Relaxed surfaces of Y6SiGe4Te (Cmcm)

Miller indices refer to the conventional cell with roughly a = 4.3 Å, b = 66.3 Å, c = 4.0 Å. A slab's termination, or an adsorbate's site, needn't be the most stable one. Unless it was free, the lattice is the bulk crystal's, which may come from another functional.

A (010) slab (8 Ge, 2 Si, 2 Te and 12 Y atoms), relaxed in r2SCAN:
24
Lattice="3.9916 0 0 0 4.2792 0 0 0 45.8486" pbc="T T F"
Te 2.994 0 7.583
Y 0.998 2.14 8.446
Y 2.994 0 10.785
Ge 0.998 2.14 11.311
Ge 2.994 2.14 13.172
Y 0.998 0 13.729
Y 2.994 2.14 16.136
Ge 0.998 0 16.696
Ge 2.994 0 18.514
Y 0.998 2.14 19.111
Y 2.994 0 21.466
Si 0.998 2.14 22.114
Si 2.994 2.14 23.734
Y 0.998 0 24.382
Y 2.994 2.14 26.738
Ge 0.998 0 27.335
Ge 2.994 0 29.152
Y 0.998 2.14 29.712
Y 2.994 0 32.119
Ge 0.998 2.14 32.677
Ge 2.994 2.14 34.537
Y 0.998 0 35.063
Y 2.994 2.14 37.402
Te 0.998 0 38.265

A (151) slab (32 Ge, 8 Si, 8 Te and 48 Y atoms), relaxed in r2SCAN:
96
Lattice="5.8519 0 0 -1.9711 34.0372 0 0 0 25.9912" pbc="T T F"
Ge -0.405 11.079 7.744
Ge 1.062 5.465 7.944
Y 2.497 11.528 8.003
Te 2.425 14.626 8.036
Y 3.964 6.085 8.159
Si 0.492 33.942 8.29
Ge 3.962 9.043 8.432
Y -0.508 13.927 8.371
Y 5.376 0.567 8.469
Ge 2.174 28.507 8.46
Te -0.477 17.492 8.564
Y 0.971 8.417 8.68
Ge 3.844 22.975 8.682
Y -0.804 29.143 8.729
Ge 5.382 3.55 8.792
Y 2.434 2.889 8.906
Y 0.893 23.558 8.96
Y 2.446 18.025 9.062
Y 1.981 31.441 9.218
Si -0.944 32.184 9.224
Ge 2.427 20.914 9.269
Ge 0.692 26.583 9.269
Y 3.621 25.935 9.412
Y -0.524 20.461 9.606
Ge 2.482 10.63 10.739
Y -0.438 11.066 10.72
Ge 4.043 5.008 10.863
Y 1.128 5.562 10.92
Y 2.515 13.478 11.111
Si 3.58 33.394 11.091
Y 2.628 0.036 11.21
Y 4.032 7.913 11.422
Te -0.406 14.134 11.352
Ge -0.682 28.003 11.393
Y 2.237 28.596 11.455
Ge 1.111 8.459 11.586
Ge 0.891 22.491 11.645
Y 5.566 2.341 11.671
Y 3.831 23.012 11.663
Ge 2.652 2.929 11.816
Te 2.543 16.757 11.77
Y -0.38 17.464 11.79
Y -0.685 30.892 11.953
Si 2.239 31.531 12.114
Y 0.887 25.375 12.187
Ge 3.813 25.918 12.329
Y 2.461 19.859 12.359
Ge -0.464 20.288 12.505
Ge -0.288 9.995 13.487
Y 2.639 10.424 13.632
Ge 1.288 4.365 13.662
Y 4.213 4.908 13.804
Si 0.891 32.789 13.877
Y 3.814 33.428 14.038
Y -0.372 12.819 14.201
Te 2.557 13.526 14.221
Ge 2.449 27.354 14.175
Y 1.27 7.27 14.328
Ge 4.209 7.792 14.346
Y -0.465 27.942 14.321
Ge 3.989 21.823 14.406
Y 2.864 1.687 14.537
Ge -0.069 2.28 14.598
Te -0.345 16.149 14.639
Y 1.068 22.37 14.569
Y 2.472 30.247 14.782
Y 2.586 16.805 14.88
Si -0.451 30.926 14.9
Y 3.972 24.721 15.071
Ge 1.057 25.275 15.128
Y -0.313 19.217 15.271
Ge 2.619 19.652 15.252
Y -0.227 9.822 16.385
Y 1.48 4.347 16.579
Ge 4.409 3.7 16.722
Ge 2.673 9.368 16.722
Si -1.779 32.136 16.767
Y 1.148 32.878 16.773
Y 2.655 12.258 16.929
Y 4.207 6.724 17.032
Y 2.666 27.394 17.086
Ge -0.282 26.732 17.2
Y 0.052 1.139 17.262
Ge 1.256 7.308 17.309
Y 4.13 21.865 17.311
Te -0.274 12.791 17.428
Ge 2.927 1.776 17.531
Y -0.276 29.715 17.522
Y -0.243 16.356 17.62
Ge 1.139 21.24 17.559
Si 2.637 30.378 17.701
Y 1.136 24.198 17.832
Te 2.675 15.656 17.956
Y 2.604 18.754 17.988
Ge 4.039 24.817 18.047
Ge -0.346 19.203 18.247

A (111) slab (32 Ge, 8 Si, 8 Te and 48 Y atoms), relaxed in r2SCAN:
96
Lattice="5.8519 0 0 -1.5646 33.2778 0 0 0 26.3617" pbc="T T F"
Ge 1.109 23.244 7.782
Ge 3.959 26.894 7.945
Y 3.994 23.889 7.97
Y 0.98 26.205 8.018
Si 2.462 0.572 8.254
Y 5.359 1.282 8.314
Ge 5.496 4.251 8.255
Te -0.303 15.012 8.312
Y 2.505 3.555 8.362
Ge 2.708 11.455 8.55
Te 2.647 17.865 8.464
Y -0.244 11.949 8.725
Ge -0.309 21.329 8.721
Y 2.615 14.379 8.762
Y -0.283 18.436 8.891
Y 2.59 20.927 9.091
Ge 2.415 28.536 9.226
Ge 4.016 5.922 9.524
Y -0.529 29.17 9.469
Si -0.552 32.278 9.466
Ge 1.206 9.545 9.552
Y 2.367 31.561 9.574
Y 1.098 6.536 9.747
Y 4.077 8.988 9.87
Y 1.084 23.756 10.733
Ge 4.012 23.221 10.79
Y 4.007 26.131 10.836
Ge 1.09 26.716 10.891
Si 5.539 0.493 11.102
Y 2.61 1.183 11.119
Y 5.557 3.5 11.155
Ge 2.649 4.115 11.213
Y 2.688 11.891 11.489
Y -0.215 14.329 11.522
Ge -0.244 11.453 11.559
Te 2.717 15.01 11.681
Y 2.754 18.328 11.675
Te -0.176 17.643 11.769
Y -0.253 20.777 11.908
Ge 2.674 21.22 11.975
Ge -0.281 28.487 12.292
Y 2.644 29.084 12.282
Y -0.269 31.459 12.361
Si 2.646 32.109 12.411
Ge 1.313 5.912 12.592
Y 4.253 6.453 12.584
Y 1.316 8.889 12.663
Ge 4.243 9.433 12.735
Ge 1.264 23.077 13.627
Y 4.191 23.62 13.698
Y 1.253 26.057 13.778
Ge 4.194 26.598 13.77
Si 2.861 0.401 13.951
Y 5.776 1.051 14.001
Y 2.863 3.426 14.08
Ge -0.064 4.023 14.07
Ge 2.833 11.289 14.387
Y -0.092 11.733 14.453
Te -0.169 14.866 14.593
Y 2.753 14.182 14.687
Te 2.79 17.5 14.681
Y -0.13 18.181 14.84
Ge -0.101 21.057 14.802
Y 2.819 20.619 14.872
Ge 2.858 28.395 15.148
Y -0.05 29.01 15.206
Y 2.897 31.326 15.243
Si -0.032 32.016 15.26
Ge 4.417 5.794 15.47
Y 1.5 6.379 15.525
Y 4.423 8.754 15.628
Ge 1.495 9.289 15.572
Y 1.43 23.522 16.491
Y 4.408 25.973 16.614
Y 3.14 0.949 16.788
Ge 4.301 22.964 16.809
Ge 1.491 26.588 16.838
Si 0.207 0.232 16.895
Y 0.184 3.34 16.893
Ge 3.092 3.974 17.136
Y 2.917 11.583 17.271
Y -0.062 14.073 17.47
Ge -0.036 11.181 17.641
Y 2.892 18.131 17.599
Y -0.101 20.561 17.637
Ge 2.799 21.054 17.812
Te 2.86 14.644 17.898
Te -0.042 17.497 18.05
Y 3.001 28.954 17.999
Y 0.148 31.228 18.048
Ge 0.011 28.259 18.106
Si 3.045 31.937 18.108
Y 4.527 6.305 18.344
Ge 1.548 5.616 18.417
Y 1.513 8.621 18.391
Ge 4.397 9.266 18.58

A (171) slab (32 Ge, 8 Si, 8 Te and 48 Y atoms), relaxed in r2SCAN:
96
Lattice="5.8519 0 0 0.7515 34.78 0 0 0 25.6682" pbc="T T F"
Te 5.4 17.33 7.075
Y 2.47 17.88 7.678
Ge 3.852 22.707 7.706
Y 0.895 23.252 8.033
Ge 2.174 28.166 7.979
Ge 2.433 20.651 8.192
Y 5.047 28.775 8.302
Si 6.33 33.558 8.306
Y 5.335 20.117 8.412
Ge 4.154 4.32 8.478
Y 3.391 34.196 8.544
Ge 0.697 26.192 8.636
Y 1.203 4.912 8.745
Y 3.629 25.544 8.706
Ge 2.664 9.881 8.795
Y 1.975 30.996 9.009
Ge 2.631 2.34 9.148
Y 5.566 10.309 9.088
Si 4.901 31.726 9.082
Y 5.537 1.676 9.2
Ge 1.188 7.808 9.31
Te 5.485 13.347 9.367
Y 4.049 7.174 9.499
Y 2.554 12.645 9.68
Te 2.578 16.072 10.108
Y 5.507 16.841 10.235
Ge 0.934 21.896 10.599
Y 3.864 22.416 10.68
Ge 5.187 27.385 10.852
Y 2.25 27.969 10.975
Si 3.572 32.756 11.049
Y 2.507 19.171 11.073
Y 6.498 33.415 11.23
Ge 1.288 3.6 11.339
Ge 5.437 19.597 11.254
Y 0.915 24.704 11.415
Y 4.222 4.146 11.454
Ge 3.84 25.23 11.602
Ge 5.556 9.212 11.742
Y 5.168 30.195 11.683
Y 2.634 9.637 11.771
Y 2.821 0.874 11.902
Si 2.239 30.809 11.899
Ge 5.757 1.445 12.1
Y 1.258 6.436 12.174
Ge 4.19 6.974 12.397
Y 5.584 12.011 12.388
Te 2.661 12.636 12.692
Te 5.569 15.285 12.976
Y 2.645 15.91 13.28
Ge 4.04 20.947 13.271
Y 1.12 21.485 13.494
Ge 2.472 26.476 13.568
Y 5.408 27.047 13.766
Si 0.89 31.892 13.769
Y 5.596 18.284 13.898
Ge 2.674 18.709 13.927
Y 3.813 32.506 13.986
Ge 4.39 2.691 14.066
Y 4.008 23.775 14.214
Y 1.463 3.217 14.253
Ge 1.09 24.321 14.329
Ge 2.792 8.324 14.414
Y 2.483 29.286 14.438
Y 5.722 8.75 14.595
Si 5.409 29.945 14.619
Y 0.879 34.732 14.693
Ge 3.043 0.536 14.817
Y 4.365 5.505 14.989
Ge 1.443 6.025 15.069
Y 2.722 11.08 15.433
Te 5.652 11.849 15.56
Y 5.675 15.276 15.989
Y 4.18 20.747 16.169
Te 2.744 14.574 16.301
Ge 1.19 20.113 16.358
Ge 5.598 25.581 16.52
Y 2.692 26.245 16.468
Y 2.664 17.612 16.581
Si 4.08 30.975 16.587
Y 1.154 31.705 16.66
Ge 5.565 18.04 16.873
Y 1.174 23.009 16.923
Ge 1.681 1.729 17.032
Y 4.6 2.377 16.962
Y 5.59 28.505 17.125
Ge 4.076 23.601 17.19
Y 2.894 7.804 17.256
Si 2.651 29.143 17.362
Y 3.934 33.926 17.366
Ge 5.796 7.27 17.476
Y 1.483 4.669 17.635
Ge 0.955 34.535 17.69
Ge 4.377 5.214 17.962
Y 5.76 10.041 17.991
Te 2.83 10.591 18.593

A (131) slab (32 Ge, 8 Si, 8 Te and 48 Y atoms), relaxed in r2SCAN:
96
Lattice="5.8519 0 0 1.1581 33.5328 0 0 0 26.5804" pbc="T T F"
Ge 5.287 28.316 7.783
Y 2.3 28.976 7.988
Y 5.149 31.244 8.246
Ge 2.743 10.998 8.327
Si 2.257 31.957 8.281
Te 5.567 14.554 8.363
Ge 1.119 22.862 8.431
Y 5.645 11.463 8.556
Y 2.634 13.887 8.748
Te 2.657 17.414 8.704
Y 4.02 23.457 8.662
Ge 3.807 26.47 8.753
Ge 4.212 5.398 8.942
Y 6.732 25.841 8.941
Y 1.263 6.048 9.098
Ge 1.265 9.009 9.135
Y 5.58 17.967 9.163
Ge 5.56 20.853 9.162
Y 4.121 8.412 9.45
Y 2.607 20.439 9.542
Si 6.666 33.348 9.694
Y 2.576 0.515 9.909
Ge 2.666 3.565 9.957
Y 5.575 2.923 10.108
Ge 2.413 28.049 10.743
Y 5.322 28.653 10.767
Y 2.405 30.951 11.031
Si 5.336 31.643 11.113
Y 2.701 11.205 11.296
Ge 5.622 10.774 11.352
Ge 4.013 22.617 11.428
Y 1.1 23.137 11.406
Y 5.648 13.639 11.516
Te 2.727 14.305 11.709
Y 3.995 25.526 11.756
Ge 1.345 5.176 11.88
Y 4.281 5.734 11.901
Y 2.751 17.635 11.934
Ge 1.065 26.083 11.855
Te 5.675 16.936 11.966
Y 1.323 8.122 12.223
Ge 4.255 8.671 12.343
Y 5.588 20.063 12.331
Ge 2.662 20.498 12.442
Si 4.012 33.096 12.637
Y 5.793 0.21 12.677
Y 2.879 2.582 12.911
Ge 5.812 3.172 12.998
Ge 5.547 27.693 13.582
Y 2.628 28.283 13.67
Y 5.566 30.655 13.903
Si 2.653 31.302 13.944
Ge 2.844 10.367 14.138
Y 5.771 10.802 14.249
Ge 1.252 22.194 14.238
Y 4.184 22.743 14.357
Y 2.756 13.23 14.646
Te 5.684 13.929 14.615
Ge 4.442 4.782 14.726
Y 1.226 25.131 14.68
Ge 4.162 25.689 14.7
Y 1.511 5.339 14.825
Te 2.78 16.56 14.872
Y 5.71 17.226 15.065
Y 4.407 7.728 15.174
Ge 1.494 8.248 15.153
Ge 5.737 20.091 15.229
Y 2.805 19.66 15.285
Si 1.329 32.755 15.467
Y 4.26 33.447 15.549
Y 0.185 2.212 15.814
Ge 3.094 2.816 15.838
Y 5.784 27.942 16.472
Ge 2.841 27.3 16.624
Y 2.93 30.35 16.672
Si 5.851 31.05 16.887
Y 2.9 10.426 17.038
Y 1.385 22.453 17.13
Ge 5.799 10.012 17.418
Y 5.779 12.898 17.418
Ge 4.242 21.856 17.446
Y 4.244 24.817 17.482
Y 4.627 5.024 17.639
Ge 1.295 25.467 17.638
Ge 1.7 4.395 17.827
Y 2.873 16.978 17.832
Y 1.487 7.408 17.918
Te 2.85 13.451 17.876
Y 5.714 19.402 18.024
Ge 4.388 8.003 18.149
Te 5.792 16.311 18.217
Ge 2.764 19.867 18.254
Si 4.408 32.441 18.3
Y 1.516 33.153 18.335
Y 3.206 1.889 18.593
Ge 0.219 2.549 18.797

A (131) slab (32 Ge, 8 Si, 8 Te and 48 Y atoms), relaxed in r2SCAN:
96
Lattice="5.8519 0 0 1.1581 33.5328 0 0 0 26.6956" pbc="T T F"
Te 2.648 17.7 7.153
Y 5.56 18.35 7.703
Ge 4.115 5.471 7.932
Ge 5.658 21.168 8.04
Y 1.138 6.117 8.126
Y 2.703 20.609 8.114
Ge 1.248 9.07 8.412
Si 5.573 -0.003 8.549
Y 4.132 8.399 8.477
Y 2.632 0.654 8.686
Ge 2.59 3.631 8.91
Y 5.496 2.967 9.047
Ge 2.583 28.165 8.976
Y 5.456 28.821 9.206
Ge 4.155 22.785 9.389
Y 2.384 31.105 9.613
Si 5.308 31.828 9.578
Ge 5.67 10.734 9.733
Y 1.171 23.26 9.801
Te 2.771 14.166 10.013
Ge 1.113 26.314 9.959
Y 2.72 11.106 10.124
Y 4.052 25.68 10.071
Y 5.694 13.553 10.387
Te 5.677 16.902 10.369
Y 2.747 17.642 10.385
Y 5.644 20.065 10.83
Ge 1.247 5.145 10.874
Y 4.164 5.72 10.922
Ge 2.712 20.479 10.975
Y 1.246 8.063 11.233
Ge 4.176 8.589 11.376
Si 3.973 33.14 11.381
Y 5.741 0.275 11.47
Y 2.801 2.579 11.835
Ge 5.619 27.789 11.92
Ge 5.732 3.171 11.954
Y 2.683 28.392 11.966
Y 5.576 30.695 12.376
Ge 1.345 22.242 12.507
Y 4.271 22.808 12.527
Si 2.65 31.335 12.498
Ge 2.837 10.352 12.914
Y 5.759 10.795 12.937
Y 1.365 25.22 12.871
Ge 4.283 25.748 12.97
Y 2.895 13.256 13.154
Te 2.821 16.575 13.331
Te 5.815 13.909 13.365
Y 5.742 17.228 13.541
Ge 4.353 4.736 13.725
Y 1.419 5.264 13.824
Y 2.877 19.688 13.758
Ge 5.799 20.132 13.781
Y 4.365 7.676 14.168
Ge 1.439 8.242 14.188
Si 1.293 32.681 14.197
Y 4.218 33.322 14.32
Y 0.101 2.092 14.73
Ge 2.904 27.312 14.741
Ge 3.017 2.695 14.776
Y 5.835 27.905 14.861
Y 2.895 30.209 15.226
Ge 4.46 21.895 15.319
Si 5.821 30.876 15.314
Y 1.538 22.421 15.462
Ge 5.924 10.005 15.72
Y 4.472 24.764 15.774
Ge 1.537 25.339 15.821
Y 2.992 10.419 15.866
Y 5.889 12.842 16.311
Te 2.959 13.582 16.327
Y 2.942 16.931 16.309
Y 4.584 4.804 16.625
Y 5.916 19.378 16.572
Ge 1.671 4.169 16.737
Te 5.865 16.318 16.682
Y 1.614 7.224 16.895
Ge 2.966 19.75 16.963
Si 4.487 32.189 17.117
Y 1.559 32.911 17.082
Ge 4.481 7.699 17.307
Y 3.18 1.662 17.489
Y 3.14 27.517 17.648
Ge 0.201 2.319 17.72
Ge 6.046 26.853 17.786
Y 6.004 29.83 18.01
Si 3.063 30.487 18.147
Y 4.505 22.084 18.219
Ge 1.536 21.414 18.283
Y 5.933 9.874 18.582
Y 1.647 24.366 18.57
Ge 2.978 9.316 18.656
Ge 4.521 25.013 18.763
Y 3.076 12.134 18.993
Te 5.988 12.784 19.543

A (111) slab (32 Ge, 8 Si, 8 Te and 48 Y atoms), relaxed in r2SCAN:
96
Lattice="5.8519 0 0 -1.5646 33.2778 0 0 0 26.846" pbc="T T F"
Te -0.5 18.281 7.067
Y 2.412 18.971 7.571
Ge 2.51 21.806 7.688
Y -0.449 21.253 7.803
Ge -0.57 28.842 8.083
Y 2.294 29.519 8.253
Y -0.705 31.783 8.415
Si 2.249 32.489 8.423
Ge 1.008 6.128 8.767
Y 3.879 6.804 8.904
Ge 1.002 23.512 8.922
Ge 3.986 9.769 8.963
Y 1.019 9.104 9.083
Ge 3.808 27.072 9.209
Y 3.871 24.025 9.283
Y 0.89 26.449 9.371
Si 2.365 0.655 9.786
Ge 5.323 4.377 9.894
Y 5.283 1.352 9.96
Y 2.381 3.728 10.075
Ge 2.552 11.534 10.151
Te -0.353 14.979 10.173
Te 2.535 17.737 10.339
Y -0.396 18.475 10.296
Y -0.398 11.932 10.514
Y 2.571 14.395 10.594
Y 2.497 20.928 10.556
Ge -0.434 21.35 10.666
Ge 2.451 28.691 11.041
Y -0.495 29.308 11.045
Y 2.404 31.608 11.221
Si -0.519 32.29 11.268
Ge 3.998 6.031 11.716
Y 1.063 6.613 11.722
Y 3.983 8.979 11.852
Ge 1.061 9.513 11.956
Y 1.122 23.801 12.04
Ge 4.049 23.231 12.064
Y 4.059 26.231 12.197
Ge 1.12 26.773 12.257
Si 5.568 0.535 12.732
Y 2.651 1.183 12.746
Y 5.561 3.547 12.886
Ge 2.635 4.139 12.95
Y 2.642 11.847 13.34
Te -0.317 17.648 13.314
Ge -0.28 11.399 13.355
Y -0.224 14.319 13.37
Te 2.695 14.99 13.532
Y 2.602 18.318 13.476
Y -0.265 20.79 13.506
Ge 2.657 21.239 13.491
Ge -0.258 28.499 13.895
Y 2.669 29.091 13.96
Y -0.274 31.455 14.1
Si 2.661 32.102 14.114
Ge 1.258 5.865 14.589
Y 4.17 6.406 14.648
Y 1.256 8.836 14.806
Ge 4.181 9.406 14.782
Ge 1.317 23.125 14.89
Y 4.246 23.658 14.994
Y 1.315 26.025 15.124
Ge 4.232 26.607 15.13
Si 2.897 0.348 15.578
Y -0.027 1.03 15.625
Y 2.873 3.33 15.801
Ge -0.073 3.947 15.805
Ge 2.812 11.288 16.18
Y -0.119 11.71 16.29
Y -0.193 18.242 16.252
Y 2.776 20.705 16.332
Y 2.773 14.162 16.55
Te -0.158 14.9 16.507
Te 2.731 17.659 16.673
Ge -0.174 21.104 16.695
Y -0.003 28.91 16.771
Y 2.946 31.285 16.886
Ge 2.907 28.261 16.952
Si 0.012 31.983 17.06
Y 1.488 6.189 17.475
Ge 4.422 5.566 17.637
Y 4.358 8.613 17.563
Y 1.359 23.534 17.763
Ge 1.376 9.125 17.924
Ge 4.243 22.868 17.883
Y 4.351 25.834 17.942
Ge 1.37 26.509 18.079
Si 0.129 0.148 18.423
Y 3.083 0.855 18.431
Y 0.083 3.118 18.593
Ge 2.947 3.795 18.763
Y 2.826 11.385 19.043
Ge -0.132 10.832 19.158
Y -0.034 13.667 19.275
Te 2.877 14.357 19.779

A (021) slab (24 Ge, 6 Si, 6 Te and 36 Y atoms), relaxed in r2SCAN:
72
Lattice="4.2792 0 0 2.1396 33.4845 0 0 0 28.6719" pbc="T T F"
Y 2.14 18.56 7.396
Ge 2.14 21.327 7.819
Y 4.279 23.367 8.228
Ge 4.279 26.474 8.531
Y 2.14 28.545 8.927
Te 4.279 17.077 8.985
Si 2.14 31.67 9.417
Y 2.14 0.203 9.718
Y 4.279 20.167 9.745
Ge 2.14 3.396 10.005
Ge 2.14 22.5 10.047
Y 4.279 5.458 10.339
Y 2.14 25.392 10.439
Ge 4.279 8.597 10.728
Ge 4.279 27.665 10.765
Y 2.14 10.603 10.863
Te 2.14 13.665 10.896
Y 2.14 17.161 11.237
Y 4.279 30.584 11.219
Si 2.14 32.791 11.539
Ge 2.14 20.089 11.802
Y 4.279 2.311 11.898
Y 4.279 22.628 12.141
Ge 2.14 4.665 12.215
Ge 4.279 25.552 12.512
Y 2.14 7.632 12.626
Ge 4.279 10.127 12.844
Y 2.14 27.971 12.847
Y 4.279 13.114 13.011
Si 2.14 30.923 13.279
Te 4.279 16.329 13.363
Y 4.279 33.183 13.57
Y 4.279 19.392 13.691
Ge 2.14 2.601 13.977
Ge 2.14 21.731 13.979
Y 4.279 4.989 14.299
Y 2.14 24.689 14.373
Ge 4.279 7.947 14.693
Ge 4.279 27.077 14.695
Y 2.14 10.285 14.981
Y 4.279 29.98 15.102
Te 2.14 13.349 15.309
Si 2.14 32.239 15.393
Y 2.14 16.564 15.661
Y 4.279 1.707 15.825
Ge 2.14 19.551 15.828
Y 4.279 22.046 16.045
Ge 2.14 4.126 16.16
Y 2.14 7.05 16.531
Ge 4.279 25.013 16.457
Y 2.14 27.367 16.774
Ge 4.279 9.588 16.87
Si 2.14 30.372 17.133
Y 4.279 12.517 17.435
Y 4.279 32.579 17.453
Te 4.279 16.013 17.776
Y 4.279 19.075 17.809
Ge 2.14 2.013 17.906
Ge 2.14 21.081 17.944
Y 4.279 4.286 18.233
Y 2.14 24.22 18.333
Ge 4.279 7.178 18.625
Ge 4.279 26.282 18.667
Y 2.14 9.511 18.927
Y 4.279 29.475 18.954
Si 2.14 31.493 19.255
Y 4.279 1.133 19.745
Te 2.14 12.601 19.687
Ge 2.14 3.204 20.141
Y 2.14 6.311 20.444
Ge 4.279 8.351 20.853
Y 4.279 11.118 21.276

A (021) slab (40 Ge, 10 Si, 10 Te and 60 Y atoms), relaxed in r2SCAN:
120
Lattice="4.2792 0 0 2.1396 33.4845 0 0 0 36.5982" pbc="T T F"
Y 2.14 18.752 7.287
Ge 2.14 21.494 7.821
Y 4.279 23.489 8.28
Ge 4.279 26.549 8.651
Te 4.279 17.206 8.802
Y 2.14 28.609 9.039
Si 2.14 31.684 9.565
Y 4.279 20.271 9.698
Y 2.14 0.214 9.822
Ge 2.14 3.356 10.071
Ge 2.14 22.591 10.097
Y 4.279 5.417 10.361
Ge 4.279 8.498 10.647
Te 2.14 13.572 10.602
Y 2.14 25.46 10.55
Y 2.14 10.5 10.703
Ge 4.279 27.751 10.878
Y 2.14 17.308 11.046
Y 4.279 30.623 11.371
Si 2.14 32.842 11.666
Ge 2.14 20.17 11.753
Y 4.279 2.322 11.99
Ge 2.14 4.673 12.248
Y 4.279 22.671 12.18
Y 2.14 7.618 12.597
Ge 4.279 25.591 12.606
Ge 4.279 10.098 12.692
Y 4.279 13.053 12.703
Y 2.14 28.018 12.969
Te 4.279 16.33 13.08
Si 2.14 30.975 13.414
Y 4.279 19.4 13.621
Y 4.279 33.237 13.701
Ge 2.14 2.655 14.047
Ge 2.14 21.717 14.026
Y 4.279 5.035 14.312
Y 2.14 24.719 14.442
Ge 4.279 7.936 14.66
Y 2.14 10.3 14.829
Ge 4.279 27.096 14.802
Te 2.14 13.387 14.958
Y 4.279 30.044 15.222
Y 2.14 16.666 15.306
Si 2.14 32.308 15.535
Ge 2.14 19.547 15.736
Y 4.279 1.827 15.905
Y 4.279 22.021 16.072
Ge 2.14 4.229 16.209
Ge 4.279 25.032 16.486
Y 2.14 7.185 16.557
Ge 4.279 9.641 16.787
Y 2.14 27.431 16.825
Y 4.279 12.523 17.034
Si 2.14 30.458 17.235
Te 4.279 15.806 17.361
Y 4.279 32.712 17.545
Y 4.279 18.874 17.742
Ge 2.14 2.206 17.929
Ge 2.14 21.232 17.971
Y 4.279 4.554 18.245
Y 2.14 24.173 18.353
Ge 4.279 7.494 18.627
Ge 4.279 26.521 18.669
Y 2.14 9.853 18.856
Y 4.279 29.499 19.053
Te 2.14 12.92 19.237
Si 2.14 31.753 19.364
Y 2.14 16.203 19.564
Y 4.279 1.295 19.773
Ge 2.14 19.085 19.811
Y 4.279 21.542 20.042
Ge 2.14 3.694 20.112
Ge 4.279 24.497 20.389
Y 2.14 6.705 20.527
Y 2.14 26.9 20.693
Ge 4.279 9.18 20.862
Si 2.14 29.903 21.063
Y 4.279 12.06 21.293
Y 4.279 32.167 21.376
Te 4.279 15.339 21.64
Ge 2.14 1.63 21.796
Y 4.279 18.427 21.769
Ge 2.14 20.791 21.938
Y 4.279 4.008 22.156
Y 2.14 23.691 22.286
Ge 4.279 7.009 22.572
Ge 4.279 26.071 22.551
Y 4.279 28.974 22.898
Y 2.14 9.326 22.978
Si 2.14 31.236 23.184
Te 2.14 12.396 23.518
Y 4.279 0.708 23.629
Y 2.14 15.674 23.895
Ge 2.14 18.628 23.906
Ge 2.14 3.135 23.993
Y 4.279 21.109 24.002
Y 2.14 6.055 24.418
Ge 4.279 24.054 24.35
Y 2.14 26.405 24.608
Ge 4.279 8.556 24.845
Si 2.14 29.369 24.933
Y 4.279 31.587 25.227
Y 4.279 11.418 25.552
Ge 2.14 0.975 25.72
Y 4.279 18.226 25.895
Y 4.279 3.267 26.048
Te 4.279 15.155 25.996
Ge 2.14 20.228 25.951
Y 2.14 23.309 26.238
Ge 4.279 6.135 26.502
Ge 4.279 25.371 26.527
Y 4.279 28.512 26.777
Y 2.14 8.455 26.9
Si 2.14 30.527 27.033
Y 4.279 0.117 27.56
Te 2.14 11.521 27.796
Ge 2.14 2.178 27.947
Y 2.14 5.237 28.318
Ge 4.279 7.232 28.777
Y 4.279 9.974 29.311

A (001) slab (24 Ge, 6 Si, 6 Te and 36 Y atoms), relaxed in r2SCAN:
72
Lattice="4.2792 0 0 2.1396 33.2458 0 0 0 25.279" pbc="T T F"
Te 2.14 14.921 7.148
Y 2.14 11.879 7.519
Ge 2.14 22.02 7.549
Ge 4.279 27.351 7.538
Y 2.14 19.149 7.55
Y 4.279 24.15 7.65
Ge 2.14 4.656 7.669
Y 4.279 6.74 7.721
Ge 4.279 9.872 7.68
Y 2.14 29.466 7.662
Y 2.14 1.454 7.79
Si 2.14 32.659 7.753
Y 4.279 14.644 9.283
Te 4.279 18.052 9.403
Ge 4.279 11.693 9.547
Y 4.279 21.217 9.62
Ge 2.14 23.578 9.56
Y 2.14 26.521 9.559
Ge 4.279 28.839 9.597
Si 4.279 0.804 9.711
Y 4.279 3.834 9.69
Ge 2.14 6.207 9.691
Y 2.14 9.2 9.7
Y 4.279 31.811 9.678
Te 2.14 15.27 11.502
Y 2.14 12.158 11.647
Y 2.14 18.613 11.587
Y 4.279 24.057 11.623
Ge 4.279 27.005 11.599
Y 2.14 29.449 11.615
Y 2.14 1.479 11.671
Ge 2.14 4.413 11.714
Y 4.279 6.82 11.714
Ge 4.279 9.798 11.703
Ge 2.14 21.541 11.669
Si 2.14 32.443 11.679
Si 4.279 0.803 13.6
Ge 4.279 11.705 13.609
Y 4.279 21.088 13.632
Ge 2.14 23.448 13.576
Y 2.14 26.425 13.565
Ge 4.279 28.833 13.565
Y 4.279 31.767 13.608
Y 4.279 3.796 13.664
Ge 2.14 6.241 13.68
Y 2.14 9.188 13.656
Y 4.279 14.633 13.692
Te 4.279 17.976 13.776
Y 2.14 1.435 15.601
Y 4.279 24.046 15.579
Ge 4.279 27.038 15.588
Y 2.14 29.411 15.589
Si 2.14 32.442 15.568
Ge 2.14 4.407 15.682
Y 4.279 6.725 15.72
Ge 4.279 9.668 15.719
Y 2.14 12.029 15.659
Ge 2.14 21.553 15.732
Te 2.14 15.194 15.876
Y 2.14 18.602 15.996
Si 4.279 0.587 17.526
Y 4.279 31.792 17.489
Y 4.279 3.78 17.617
Y 2.14 9.096 17.629
Ge 2.14 23.373 17.599
Y 2.14 26.506 17.558
Ge 4.279 28.59 17.61
Ge 2.14 5.895 17.741
Ge 4.279 11.226 17.73
Y 4.279 14.096 17.729
Y 4.279 21.366 17.76
Te 4.279 18.325 18.131
